Relaxed structures: I-42d CuGaS2(101) on Pna21 CdP2(110)

2 cells of CuGaS2(101) on 1 of CdP2(110), with [010] along [001]; the film is strained by −2.5% and −3.7% in the plane and +3.0% along its normal. The learned potential PET-MAD placed the film on the substrate, for up to three pairs of terminations. DFT then relaxed up to 6 Å on each side of the interface, with the rest of the substrate held and the rest of the film rigid, and the same atoms of each slab alone.

The interface (16 Cd, 20 Cu, 20 Ga, 32 P and 40 S atoms), relaxed in r2SCAN+rVV10:
128
Lattice="5.1701 0 0 0 11.2949 0 0 0 56" pbc="T T F"
P 3.221 9.581 7.213
P 0.976 3.794 7.278
Cd 5.105 5.993 7.254
P 4.309 2.544 7.487
Cd 4.967 0.154 7.737
P 4.224 8.005 8.288
P 1.794 10.247 8.788
P 1.817 4.218 9.273
P 3.459 2.763 9.469
P 0.753 8.547 9.611
Cd 2.494 6.636 9.711
Cd 2.604 0.572 10.587
Cd 0.042 3.711 11.093
P 3.357 6.992 12.116
Cd 0.003 8.829 12.053
P 0.772 1.453 12.176
P 4.375 11.218 12.377
P 4.375 5.267 12.934
P 1.79 7.653 13.511
P 1.79 1.702 14.069
P 3.357 0.171 14.27
P 0.772 5.928 14.329
Cd 2.588 4.091 14.392
Cd 2.588 9.221 15.343
Cd 0.003 1.115 15.847
Cd 0.003 6.245 16.797
P 3.357 4.408 16.861
P 0.772 10.164 16.92
P 4.375 8.634 17.121
P 4.375 2.683 17.679
P 1.79 5.069 18.255
P 1.79 10.413 18.813
P 3.357 8.882 19.014
Cd 2.588 1.507 19.137
P 0.772 3.344 19.073
Cd 2.569 6.626 20.078
Cd 0.02 9.796 20.569
P 3.402 1.827 21.59
Cd 0.027 3.703 21.57
P 0.693 7.513 21.559
P 4.247 6.058 21.926
P 4.442 0.122 22.364
P 1.828 2.438 23.02
P 1.548 7.874 23.492
Cd 2.573 10.144 23.509
P 0.818 0.656 23.887
P 3.369 6.621 23.883
Cd 3.264 4.169 24.438
Cu 4.938 7.856 24.939
Cu 1.718 2.223 25.42
S 0.528 4.171 25.624
S 3.795 9.777 25.718
Cu 5.124 0.358 25.974
Cu 1.997 5.63 26.488
S 3.437 1.829 26.875
S 0.94 7.552 26.919
Ga 2.368 9.298 27.385
Ga 4.755 3.567 27.558
S 0.908 10.962 28.008
S 3.449 5.317 28.143
Ga 2.225 1.322 28.746
Ga 4.814 7.063 28.723
S 0.899 3.068 29.326
S 3.467 8.762 29.322
Cu 4.873 10.443 29.868
Cu 2.208 4.803 29.957
S 3.511 0.854 30.548
S 0.892 6.528 30.55
Cu 4.835 2.608 31.137
Cu 2.25 8.255 31.137
S 3.454 4.285 31.765
S 0.869 9.933 31.765
Ga 2.201 0.358 32.35
Ga 4.787 6.005 32.35
S 0.857 2.058 32.976
S 3.442 7.706 32.976
Ga 2.202 3.762 33.598
Ga 4.787 9.409 33.598
S 0.868 5.479 34.182
S 3.453 11.126 34.182
Cu 4.826 1.512 34.818
Cu 2.241 7.159 34.818
S 3.467 3.217 35.413
S 0.882 8.864 35.413
Cu 4.835 4.918 36.012
Cu 2.25 10.566 36.012
S 0.869 0.949 36.641
S 3.454 6.596 36.641
Ga 2.201 2.668 37.226
Ga 4.787 8.316 37.226
S 0.857 4.369 37.852
S 3.442 10.016 37.852
Ga 4.787 0.425 38.474
Ga 2.202 6.072 38.474
S 3.453 2.142 39.058
S 0.868 7.789 39.058
Cu 4.826 3.822 39.694
Cu 2.241 9.47 39.694
S 3.467 5.527 40.288
S 0.882 11.175 40.288
Cu 2.25 1.581 40.888
Cu 4.835 7.229 40.888
S 0.869 3.259 41.516
S 3.454 8.906 41.516
Ga 2.201 4.979 42.101
Ga 4.787 10.626 42.101
S 3.442 1.032 42.727
S 0.857 6.679 42.727
Ga 4.787 2.735 43.349
Ga 2.202 8.383 43.349
S 3.46 4.466 43.926
S 0.875 10.114 43.926
Cu 2.188 0.543 44.573
Cu 4.773 6.191 44.573
S 0.879 2.28 45.175
S 3.464 7.927 45.175
Cu 2.342 3.921 45.823
Cu 4.927 9.568 45.823
S 3.548 0.024 46.303
S 0.963 5.671 46.303
Ga 4.779 1.822 47.047
Ga 2.194 7.469 47.047
Ga 4.429 5.323 47.676
Ga 1.845 10.971 47.676
S 3.367 3.404 47.774
S 0.782 9.051 47.774
S 0.887 1.263 48.797
S 3.472 6.911 48.797

The strained slab of I-42d CuGaS2(101) alone (20 Cu, 20 Ga and 40 S atoms), relaxed in r2SCAN+rVV10:
80
Lattice="5.1701 0 0 0 11.2949 0 0 0 38.4" pbc="T T F"
S 0.519 4.22 7.468
S 3.104 9.867 7.468
Cu 2.076 2.917 8.016
Cu 4.661 8.565 8.016
Cu 1.923 5.43 8.695
Cu 4.508 11.078 8.695
S 3.545 1.806 9.073
S 0.96 7.454 9.073
Ga 4.891 3.625 9.497
Ga 2.306 9.272 9.497
S 3.485 5.269 10.251
S 0.9 10.916 10.251
Ga 2.201 1.375 10.885
Ga 4.786 7.022 10.885
S 0.868 3.098 11.431
S 3.453 8.746 11.431
Cu 2.23 4.78 12.069
Cu 4.815 10.428 12.069
S 3.49 0.866 12.684
S 0.905 6.513 12.684
Cu 4.837 2.607 13.271
Cu 2.252 8.255 13.271
S 3.455 4.285 13.899
S 0.871 9.933 13.899
Ga 2.203 0.358 14.484
Ga 4.788 6.005 14.484
S 0.859 2.058 15.11
S 3.444 7.705 15.11
Ga 2.204 3.761 15.732
Ga 4.789 9.409 15.732
S 0.869 5.479 16.316
S 3.454 11.126 16.316
Cu 4.828 1.511 16.952
Cu 2.243 7.159 16.952
S 3.468 3.217 17.546
S 0.883 8.864 17.546
Cu 4.837 4.918 18.146
Cu 2.252 10.565 18.146
S 0.871 0.948 18.774
S 3.455 6.596 18.774
Ga 2.203 2.668 19.36
Ga 4.788 8.316 19.36
S 0.859 4.369 19.986
S 3.444 10.016 19.986
Ga 4.789 0.424 20.608
Ga 2.204 6.072 20.608
S 3.454 2.142 21.192
S 0.869 7.789 21.192
Cu 4.828 3.822 21.827
Cu 2.243 9.469 21.827
S 3.468 5.527 22.422
S 0.883 11.175 22.422
Cu 2.252 1.581 23.022
Cu 4.837 7.228 23.022
S 0.871 3.259 23.65
S 3.455 8.906 23.65
Ga 2.203 4.979 24.235
Ga 4.788 10.626 24.235
S 3.444 1.032 24.861
S 0.859 6.679 24.861
Ga 4.789 2.735 25.483
Ga 2.204 8.382 25.483
S 3.462 4.466 26.06
S 0.877 10.113 26.06
Cu 2.19 0.543 26.707
Cu 4.775 6.191 26.707
S 0.881 2.279 27.309
S 3.466 7.927 27.309
Cu 2.343 3.92 27.957
Cu 4.928 9.568 27.957
S 3.55 0.024 28.436
S 0.965 5.671 28.436
Ga 4.78 1.821 29.181
Ga 2.195 7.469 29.181
Ga 4.431 5.323 29.81
Ga 1.846 10.971 29.81
S 3.369 3.403 29.908
S 0.784 9.051 29.908
S 0.889 1.263 30.931
S 3.474 6.91 30.931

The interface (16 Cd, 20 Cu, 20 Ga, 32 P and 40 S atoms), relaxed in r2SCAN+rVV10:
128
Lattice="5.1701 0 0 0 11.2949 0 0 0 56" pbc="T T F"
P 0.976 3.794 7.13
Cd 5.105 5.993 7.106
P 3.221 9.581 7.065
P 4.309 2.544 7.339
Cd 4.967 0.154 7.589
P 4.224 8.005 8.14
P 1.794 10.247 8.639
P 1.817 4.218 9.125
P 3.459 2.763 9.321
P 0.753 8.547 9.463
Cd 2.494 6.636 9.563
Cd 2.604 0.572 10.439
Cd 0.042 3.711 10.944
Cd 0.003 8.829 11.905
P 0.772 1.453 12.028
P 3.357 6.992 11.968
P 4.375 11.218 12.229
P 4.375 5.267 12.786
P 1.79 7.653 13.363
P 1.79 1.702 13.921
P 3.357 0.171 14.121
Cd 2.588 4.091 14.244
P 0.772 5.928 14.181
Cd 2.588 9.221 15.194
Cd 0.003 1.115 15.699
Cd 0.003 6.245 16.649
P 3.357 4.408 16.712
P 0.772 10.164 16.772
P 4.375 8.634 16.973
P 4.375 2.683 17.53
P 1.79 5.069 18.107
P 1.79 10.413 18.665
P 0.772 3.344 18.925
P 3.357 8.882 18.866
Cd 2.588 1.507 18.988
Cd 2.572 6.62 19.978
Cd 0.017 9.801 20.431
P 3.374 1.856 21.399
Cd 5.144 3.721 21.376
P 0.723 7.557 21.508
P 4.313 6.074 21.829
P 4.418 0.169 22.219
P 1.772 2.481 22.757
Cd 2.587 10.082 23.263
P 1.543 7.848 23.478
P 0.848 0.743 23.648
P 3.209 6.456 23.707
Cd 2.672 4.082 24.449
S 0.242 4.725 25.535
S 2.99 10.601 25.725
Ga 4.284 6.681 25.888
Ga 1.428 0.872 26.09
S 0.373 8.377 26.647
S 2.763 2.665 26.672
Ga 1.488 4.409 27.403
Ga 4.189 9.948 27.476
S 2.911 6.14 27.754
S 0.255 0.485 27.986
Cu 4.059 2.201 28.49
Cu 1.518 7.766 28.504
S 0.203 3.923 29.183
S 2.814 9.506 29.208
Cu 4.014 5.683 29.689
Cu 1.538 11.28 29.768
S 2.859 1.704 30.365
S 0.276 7.314 30.359
Ga 1.516 3.417 30.965
Ga 4.128 9.037 30.978
S 2.863 5.125 31.581
S 0.278 10.773 31.581
Ga 4.103 1.181 32.203
Ga 1.518 6.828 32.203
S 0.267 2.898 32.787
S 2.852 8.546 32.787
Cu 4.064 4.578 33.423
Cu 1.479 10.226 33.423
S 2.838 0.636 34.017
S 0.253 6.284 34.017
Cu 1.47 2.337 34.617
Cu 4.055 7.985 34.617
S 2.851 4.015 35.246
S 0.266 9.663 35.246
Ga 4.103 0.088 35.831
Ga 1.518 5.735 35.831
S 0.278 1.788 36.457
S 2.863 7.435 36.457
Ga 4.103 3.491 37.079
Ga 1.518 9.139 37.079
S 0.267 5.208 37.663
S 2.852 10.856 37.663
Cu 1.479 1.241 38.298
Cu 4.064 6.889 38.298
S 2.838 2.947 38.893
S 0.253 8.594 38.893
Cu 1.47 4.648 39.493
Cu 4.055 10.295 39.493
S 0.266 0.678 40.121
S 2.851 6.326 40.121
Ga 4.103 2.398 40.706
Ga 1.518 8.046 40.706
S 0.278 4.098 41.332
S 2.863 9.746 41.332
Ga 1.518 0.154 41.954
Ga 4.103 5.802 41.954
S 2.852 1.871 42.538
S 0.267 7.519 42.538
Cu 1.479 3.552 43.174
Cu 4.064 9.199 43.174
S 2.838 5.257 43.768
S 0.253 10.905 43.768
Cu 4.081 1.337 44.356
Cu 1.496 6.985 44.356
S 0.278 3.025 45.011
S 2.863 8.672 45.011
Ga 4.129 4.755 45.57
Ga 1.544 10.402 45.57
S 2.842 0.862 46.185
S 0.257 6.509 46.185
Ga 1.445 2.512 46.945
Ga 4.03 8.16 46.945
S 2.767 4.348 47.362
S 0.182 9.995 47.362
Cu 4.409 0.727 47.746
Cu 1.824 6.374 47.746
Cu 4.247 3.234 48.391
Cu 1.662 8.881 48.391
S 0.634 1.94 48.971
S 3.219 7.587 48.971

The strained slab of I-42d CuGaS2(101) alone (20 Cu, 20 Ga and 40 S atoms), relaxed in r2SCAN+rVV10:
80
Lattice="5.1701 0 0 0 11.2949 0 0 0 38.4" pbc="T T F"
S 0.25 4.91 7.46
S 2.835 10.557 7.46
S 2.94 2.765 8.509
S 0.355 8.413 8.508
Ga 1.866 0.853 8.568
Ga 4.452 6.5 8.569
Ga 1.521 4.349 9.211
Ga 4.106 9.997 9.211
S 0.179 0.494 9.957
S 2.765 6.141 9.957
Cu 3.996 2.246 10.448
Cu 1.41 7.894 10.447
S 0.261 3.901 11.082
S 2.846 9.548 11.082
Cu 4.101 5.623 11.699
Cu 1.516 11.27 11.699
S 2.845 1.698 12.331
S 0.26 7.346 12.331
Ga 1.514 3.426 12.912
Ga 4.099 9.074 12.912
S 2.863 5.134 13.54
S 0.278 10.781 13.54
Ga 4.103 1.19 14.162
Ga 1.518 6.837 14.162
S 0.267 2.907 14.746
S 2.852 8.554 14.746
Cu 4.064 4.587 15.382
Cu 1.479 10.235 15.382
S 2.838 0.645 15.976
S 0.253 6.292 15.976
Cu 1.47 2.346 16.576
Cu 4.055 7.994 16.576
S 2.851 4.024 17.204
S 0.266 9.671 17.204
Ga 4.103 0.096 17.79
Ga 1.518 5.744 17.79
S 0.278 1.797 18.416
S 2.863 7.444 18.416
Ga 4.103 3.5 19.038
Ga 1.518 9.148 19.038
S 0.267 5.217 19.622
S 2.852 10.865 19.622
Cu 1.479 1.25 20.258
Cu 4.064 6.898 20.258
S 2.838 2.955 20.852
S 0.253 8.603 20.852
Cu 1.47 4.657 21.452
Cu 4.055 10.304 21.452
S 0.266 0.687 22.08
S 2.851 6.334 22.08
Ga 4.103 2.407 22.665
Ga 1.518 8.054 22.665
S 0.278 4.107 23.291
S 2.863 9.755 23.291
Ga 1.518 0.163 23.913
Ga 4.103 5.811 23.913
S 2.852 1.88 24.497
S 0.267 7.528 24.497
Cu 1.479 3.561 25.133
Cu 4.064 9.208 25.133
S 2.838 5.266 25.727
S 0.253 10.913 25.727
Cu 4.081 1.346 26.315
Cu 1.496 6.994 26.315
S 0.278 3.033 26.97
S 2.863 8.681 26.97
Ga 4.129 4.764 27.529
Ga 1.544 10.411 27.529
S 2.842 0.87 28.144
S 0.257 6.518 28.144
Ga 1.445 2.521 28.904
Ga 4.03 8.168 28.904
S 2.767 4.357 29.321
S 0.182 10.004 29.321
Cu 4.409 0.735 29.705
Cu 1.824 6.383 29.705
Cu 4.247 3.242 30.35
Cu 1.662 8.89 30.35
S 0.634 1.949 30.93
S 3.219 7.596 30.93
